Relaxed structures from a DFT study of La on Al's site at the coherent twin boundary on (111) in Al (Fm-3m)

They can include metastable forms, forms that only their symmetry keeps from distorting, and reference structures, such as a clean host or a free molecule. Many lattices were held, and may come from another functional. Learned potentials proposed many of the starting structures, and made any amorphous part.

A periodic cell with the fault and a point defect at one site (191 Al and 1 La atoms), relaxed in r2SCAN:
192
Lattice="8.4618 -4.8854 0 0 9.7708 0 0 0 36.9409" pbc="T T T"
Al 5.676 -3.277 2.277
Al 4.263 -0.832 2.312
Al 7.051 -0.778 2.312
Al 2.785 1.608 2.277
Al 5.61 1.609 2.312
Al 1.411 4.108 2.312
Al 4.199 4.053 2.312
Al 2.852 6.495 2.312
Al 0 6.555 2.277
Al 1.479 -0.854 2.429
Al 0 1.708 2.429
Al 6.982 4.031 2.429
Al 2.838 -1.639 4.649
Al 5.644 -1.632 4.62
Al 4.226 0.814 4.62
Al 7.054 0.819 4.62
Al 5.623 3.247 4.649
Al 0 3.278 4.649
Al 2.818 3.253 4.62
Al 1.408 5.704 4.62
Al 4.236 5.699 4.62
Al 7.038 -4.064 4.66
Al 1.424 0.822 4.66
Al 0 8.127 4.66
Al 4.238 -2.447 6.933
Al 7.052 -2.437 6.933
Al 0 0 6.942
Al 2.826 -0.004 6.933
Al 5.641 0 6.919
Al 1.41 2.449 6.933
Al 4.224 2.439 6.933
Al 7.046 2.44 6.933
Al 0 4.893 6.933
Al 2.821 4.885 6.919
Al 5.636 4.882 6.933
Al 1.416 7.326 6.933
Al 5.641 -3.257 9.243
Al 1.414 -0.816 9.243
Al 4.232 -0.814 9.243
Al 7.051 -0.813 9.243
Al 0 1.632 9.243
Al 2.821 1.629 9.243
Al 5.641 1.627 9.243
Al 1.411 4.072 9.243
Al 4.229 4.071 9.243
Al 7.048 4.069 9.243
Al 0 6.513 9.243
Al 2.821 6.512 9.243
Al 4.23 -2.442 11.551
Al 7.051 -2.442 11.555
Al 0 0 11.559
Al 2.822 0 11.555
Al 5.641 0 11.554
Al 1.411 2.443 11.555
Al 4.232 2.443 11.551
Al 7.051 2.442 11.555
Al 0 4.885 11.551
Al 2.821 4.885 11.554
Al 5.64 4.886 11.555
Al 1.411 7.327 11.555
Al 7.051 -4.071 13.843
Al 2.822 -1.629 13.841
Al 5.641 -1.628 13.842
Al 1.411 0.814 13.843
Al 4.231 0.814 13.842
Al 7.051 0.814 13.842
Al 0 3.258 13.841
Al 2.821 3.257 13.842
Al 5.64 3.256 13.841
Al 1.41 5.699 13.842
Al 4.23 5.7 13.842
Al 0 8.142 13.843
Al 5.641 -3.257 16.135
Al 1.41 -0.814 16.134
Al 4.23 -0.814 16.136
Al 7.052 -0.815 16.136
Al 0 1.628 16.134
Al 2.821 1.629 16.135
Al 5.641 1.629 16.136
Al 1.41 4.071 16.136
Al 4.231 4.071 16.136
Al 7.052 4.071 16.134
Al 0 6.514 16.135
Al 2.82 6.514 16.136
Al 4.231 -2.443 18.427
Al 7.052 -2.444 18.427
Al 0 0 18.427
Al 2.819 0 18.427
Al 5.641 0 18.427
Al 1.41 2.441 18.427
Al 4.231 2.443 18.427
Al 7.052 2.444 18.427
Al 0 4.885 18.427
Al 2.821 4.885 18.427
Al 5.643 4.885 18.427
Al 1.41 7.329 18.427
Al 7.052 -4.071 20.72
Al 2.821 -1.629 20.719
Al 5.641 -1.629 20.718
Al 1.41 0.814 20.72
Al 4.23 0.814 20.718
Al 7.052 0.815 20.718
Al 0 3.257 20.719
Al 2.82 3.256 20.718
Al 5.641 3.257 20.719
Al 1.41 5.7 20.718
Al 4.231 5.7 20.718
Al 0 8.143 20.72
Al 5.64 -3.256 23.013
Al 1.411 -0.814 23.011
Al 4.231 -0.814 23.012
Al 7.051 -0.814 23.012
Al 0 1.629 23.011
Al 2.822 1.629 23.013
Al 5.641 1.628 23.012
Al 1.41 4.072 23.012
Al 4.23 4.071 23.012
Al 7.051 4.071 23.011
Al 0 6.513 23.013
Al 2.821 6.513 23.012
Al 4.232 -2.443 25.303
Al 7.051 -2.442 25.299
Al 0 0 25.295
Al 2.822 0 25.299
Al 5.641 0 25.3
Al 1.411 2.444 25.299
Al 4.23 2.442 25.303
Al 7.051 2.442 25.299
Al 0 4.886 25.303
Al 2.821 4.885 25.3
Al 5.64 4.885 25.299
Al 1.411 7.327 25.299
Al 7.048 -4.069 27.61
Al 2.821 -1.629 27.611
Al 5.641 -1.627 27.611
Al 1.414 0.816 27.61
Al 4.232 0.814 27.611
Al 7.051 0.813 27.611
Al 0 3.257 27.611
Al 2.821 3.258 27.611
Al 5.641 3.257 27.611
Al 1.411 5.698 27.611
Al 4.229 5.699 27.611
Al 0 8.138 27.61
Al 4.224 -2.439 29.92
Al 7.046 -2.44 29.921
Al 0 0 29.912
Al 2.826 0.004 29.921
Al 5.641 0 29.934
Al 1.416 2.445 29.921
Al 4.238 2.447 29.92
Al 7.052 2.437 29.921
Al 0 4.878 29.92
Al 2.821 4.885 29.934
Al 5.636 4.889 29.921
Al 1.41 7.322 29.921
Al 5.623 -3.247 32.205
Al 1.424 -0.822 32.194
Al 4.226 -0.814 32.233
Al 7.054 -0.819 32.233
Al 0 1.644 32.194
Al 2.838 1.639 32.205
Al 5.644 1.632 32.233
Al 1.408 4.067 32.233
Al 4.236 4.072 32.233
Al 7.038 4.064 32.194
Al 0 6.493 32.205
Al 2.818 6.518 32.233
Al 6.982 -4.031 34.425
Al 1.479 0.854 34.425
Al 0 8.062 34.425
Al 5.61 -1.609 34.542
Al 4.263 0.832 34.542
Al 7.051 0.778 34.542
Al 2.852 3.276 34.542
Al 1.411 5.663 34.542
Al 4.199 5.717 34.542
Al 2.785 -1.608 34.577
Al 0 3.216 34.577
Al 5.676 3.277 34.577
Al 4.231 -2.443 36.897
Al 6.977 -2.315 36.897
La 0 0 36.897
Al 2.969 0 36.897
Al 5.641 0 36.897
Al 6.977 2.315 36.897
Al 4.231 2.443 36.897
Al 1.484 2.571 36.897
Al 0 4.885 36.897
Al 2.821 4.885 36.897
Al 5.493 4.885 36.897
Al 1.484 7.2 36.897
